Relaxed structures: Au(111) on Ta-ended Ta2N(10−11) (ε-Fe2N structure)

The metal film is strained to fit the substrate, and the learned potential PET-MAD placed it. DFT then relaxed the substrate's upper half and the film's two nearest planes, with the rest of the film rigid.

The strained film alone (40 Au atoms), relaxed in r2SCAN+rVV10:
40
Lattice="5.2859 4.9132 0 -9.1474 4.9132 0 0 0 29.589" pbc="T T F"
Au -3.588 5.601 15.926
Au 0.977 3.108 15.988
Au -1.337 4.309 16.308
Au -5.918 6.744 16.28
Au 3.427 4.514 16.412
Au -1.143 6.993 16.399
Au -3.762 2.936 16.497
Au -8.332 5.348 16.476
Au 0.987 5.397 17.532
Au -3.596 7.835 17.545
Au -1.297 1.955 17.631
Au -5.885 4.419 17.651
Au -3.409 5.241 18.825
Au 1.168 2.793 18.862
Au -0.985 4.276 19.229
Au -5.554 6.723 19.237
Au -3.595 2.473 19.3
Au 3.276 4.764 19.263
Au -8.185 4.93 19.297
Au -1.294 7.215 19.261
Au -0.504 0.813 21.561
Au -5.077 3.27 21.561
Au -2.191 3.27 21.561
Au 0.696 3.27 21.561
Au -6.764 5.726 21.561
Au -3.878 5.726 21.561
Au -0.991 5.726 21.561
Au 1.896 5.726 21.561
Au -5.565 8.183 21.561
Au -2.678 8.183 21.561
Au -2.028 1.632 23.929
Au 0.859 1.632 23.929
Au -6.602 4.089 23.929
Au -3.715 4.089 23.929
Au -0.829 4.089 23.929
Au 2.058 4.089 23.929
Au -5.402 6.545 23.929
Au -2.516 6.545 23.929
Au 0.371 6.545 23.929
Au -4.203 9.002 23.929

The substrate's slab alone (18 N and 36 Ta atoms), relaxed in r2SCAN+rVV10:
54
Lattice="5.2859 4.9132 0 -9.1474 4.9132 0 0 0 29.589" pbc="T T F"
N -6.467 6.242 5.5
N 0.75 6.242 5.5
Ta -4.422 5.923 5.64
Ta 2.795 5.923 5.64
Ta 0.628 1.229 5.957
N -2.792 4.616 6.042
N 4.425 4.616 6.042
Ta -1.303 6.143 5.957
Ta -4.347 3.144 6.505
Ta 2.87 3.144 6.505
N 0.734 3.155 6.614
N -1.196 8.068 6.614
Ta -1.4 3.26 6.89
Ta -3.331 8.173 6.89
Ta -6.384 5.086 7.452
Ta 0.833 5.086 7.452
Ta -3.265 5.369 8.083
Ta 3.951 5.369 8.083
Ta 0.946 2.275 8.646
Ta -0.985 7.189 8.646
N -1.193 2.412 8.883
N -3.124 7.325 8.883
Ta -3.318 2.491 9.107
Ta -5.249 7.405 9.107
N -6.71 5.871 9.438
N 0.506 5.871 9.438
Ta -0.965 4.348 9.728
Ta -2.895 9.261 9.728
N -3.102 4.453 9.996
N 4.115 4.453 9.996
Ta -5.256 4.552 10.254
Ta 1.961 4.552 10.254
Ta -0.971 1.519 10.885
Ta -2.901 6.433 10.885
Ta -7.156 6.653 11.349
Ta 0.061 6.653 11.349
Ta -2.893 3.59 11.917
Ta -4.824 8.503 11.917
N -5.038 3.702 12.209
N 2.179 3.702 12.209
Ta 0.037 3.816 12.582
Ta -1.893 8.729 12.582
N -1.418 2.257 12.877
N -3.349 7.17 12.877
Ta -4.84 5.695 13.056
Ta 2.377 5.695 13.056
N -6.935 5.758 13.413
N 0.282 5.758 13.413
Ta 0.15 0.963 13.545
Ta -1.781 5.877 13.545
Ta -4.76 2.781 14.043
Ta 2.457 2.781 14.043
Ta -2.147 3.292 14.544
Ta -4.077 8.205 14.544

The strained film alone (40 Au atoms), relaxed in r2SCAN+rVV10:
40
Lattice="5.2859 4.9132 0 -9.1474 4.9132 0 0 0 29.589" pbc="T T F"
Au -1.556 1.109 16.705
Au -6.13 3.565 16.705
Au -3.243 3.565 16.705
Au -0.357 3.565 16.705
Au 2.53 3.565 16.705
Au -7.817 6.022 16.705
Au -4.93 6.022 16.705
Au -2.044 6.022 16.705
Au 0.843 6.022 16.705
Au -3.731 8.479 16.705
Au -3.03 1.922 19.141
Au -0.143 1.922 19.141
Au -7.603 4.379 19.141
Au -4.717 4.379 19.141
Au -1.83 4.379 19.141
Au 1.057 4.379 19.141
Au 3.943 4.379 19.141
Au -6.404 6.835 19.141
Au -3.517 6.835 19.141
Au -0.631 6.835 19.141
Au 0.065 0.282 21.522
Au -4.508 2.739 21.522
Au -1.622 2.739 21.522
Au 1.265 2.739 21.522
Au -6.195 5.196 21.522
Au -3.309 5.196 21.522
Au -0.422 5.196 21.522
Au 2.465 5.196 21.522
Au -4.996 7.652 21.522
Au -2.109 7.652 21.522
Au -1.459 1.101 23.89
Au -6.033 3.558 23.89
Au -3.146 3.558 23.89
Au -0.259 3.558 23.89
Au 2.627 3.558 23.89
Au -7.72 6.015 23.89
Au -4.833 6.015 23.89
Au -1.947 6.015 23.89
Au 0.94 6.015 23.89
Au -3.634 8.471 23.89
